Relaxed structures: CsSnF2Br

One point defect at a time was put into CsSnF2Br: F vacancy; Sn vacancy; Li interstitial. The perfect cell has 35 atoms. Its lattice was held, and the atoms relaxed.

A neutral F vacancy in CsSnF2Br (Cm), 35-atom cell, spin-polarized, relaxed in PBEsol:
34
Lattice="-7.8595 0 6.1836 6.1772 7.1321 5.7431 -3.5092 10.6981 0.1101" pbc="T T T"
F -1.522 2.17 1.608
F -1.436 5.055 1.627
F -4.923 8.645 1.758
Sn -0.077 3.566 2.069
Sn -3.479 7.231 2.169
Br 2.594 7.164 4.666
Br -0.859 3.564 4.805
Br -0.956 10.681 4.809
Br -4.33 7.093 4.889
Br -7.991 10.587 5.014
Cs 2.598 10.77 5.713
Cs -0.882 7.14 5.898
Cs -0.831 14.283 5.877
Cs -7.792 7.036 6.014
Cs -4.472 10.705 6.122
Cs -4.346 3.427 6.169
F 1.254 5.714 7.449
F 1.324 12.906 7.445
F 1.199 8.608 7.511
F -2.228 5.035 7.636
F -2.284 9.27 7.648
F -2.278 12.177 7.625
F -5.752 5.626 7.726
F -5.822 8.503 7.687
F -9.471 12.028 7.829
F -5.649 12.859 7.788
Sn 2.615 7.178 7.944
Sn -0.871 10.719 8.014
Sn -4.381 7.107 8.136
Sn -8.234 10.405 8.248
Sn -4.282 14.33 8.167
Br -1.662 10.697 10.747
Br -5.115 14.375 10.915
Cs -1.829 7.206 11.756

A neutral Sn vacancy in CsSnF2Br (Cm), 35-atom cell, relaxed in PBEsol:
34
Lattice="-7.8595 0 6.1836 6.1772 7.1321 5.7431 -3.5092 10.6981 0.1101" pbc="T T T"
Cs -3.218 10.921 0.73
F -2.993 4.999 1.642
F -1.55 2.225 1.752
Sn -0.414 3.888 2.011
Sn -3.704 6.826 2.019
F 1.225 2.635 2.233
F -4.358 8.693 2.239
F -1.832 7.409 2.414
Br -4.208 6.382 4.513
Br 3.297 7.227 4.545
Cs 2.679 10.783 4.697
Br -8.075 10.638 4.778
Br -0.825 10.823 4.886
Cs -0.956 14.402 5.101
Br -0.965 3.543 5.195
Br 2.855 14.526 5.222
Br -7.808 3.792 5.395
Cs -0.784 7.25 5.396
Cs -4.425 10.674 5.878
Cs -7.578 7.3 6.305
Cs -4.373 3.194 6.495
F 1.243 5.772 7.036
F 1.167 8.627 7.139
F 0.654 13.311 7.262
F -2.248 9.322 7.442
F -2.408 12.209 7.466
F -5.317 8.519 7.62
Sn 2.53 7.229 7.732
Sn -0.854 10.844 7.676
F -5.447 5.695 7.766
F -2.355 4.68 7.977
Sn -3.911 7.054 8.043
F -5.39 12.557 8.133
Sn -4.148 14.204 8.097

A neutral Li interstitial in CsSnF2Br (Cm), 35-atom cell, spin-polarized, relaxed in PBEsol:
36
Lattice="-7.8595 0 6.1836 6.1772 7.1321 5.7431 -3.5092 10.6981 0.1101" pbc="T T T"
F 0.324 0.839 0.754
F -1.973 2.56 1.693
F -4.548 8.609 1.863
Sn 0.024 2.487 2.04
Sn -3.254 6.998 2.088
Li -3.546 10.145 2.057
F -1.837 9.341 2.189
F -3.858 11.481 3.325
Cs -7.577 7.18 4.694
Br -4.071 7.359 4.863
Br -0.765 3.827 4.999
Br -0.698 10.934 5.13
Br 2.842 7.265 5.21
Cs 2.781 10.825 5.258
Br -7.793 10.636 5.544
Cs -0.694 7.362 5.638
Cs -0.659 14.45 5.915
Cs -4.158 11.046 6.074
Cs -4.372 4.042 6.259
F -6.413 6.404 7.285
F 1.301 12.901 7.5
F -2.083 5.318 7.701
Sn -5.166 7.927 7.818
F -2.137 9.445 7.759
F -5.882 13.07 7.769
F 0.865 8.329 7.894
F -1.968 12.401 7.872
Sn 2.641 7.281 8.024
Sn -4.315 14.406 7.975
F -2.004 16.225 7.964
Sn -0.627 10.824 8.098
Sn -8.211 10.79 8.331
F -6.826 9.283 8.837
Cs -1.597 7.308 9.895
Br -1.567 10.802 10.909
Br -4.946 14.41 11.025
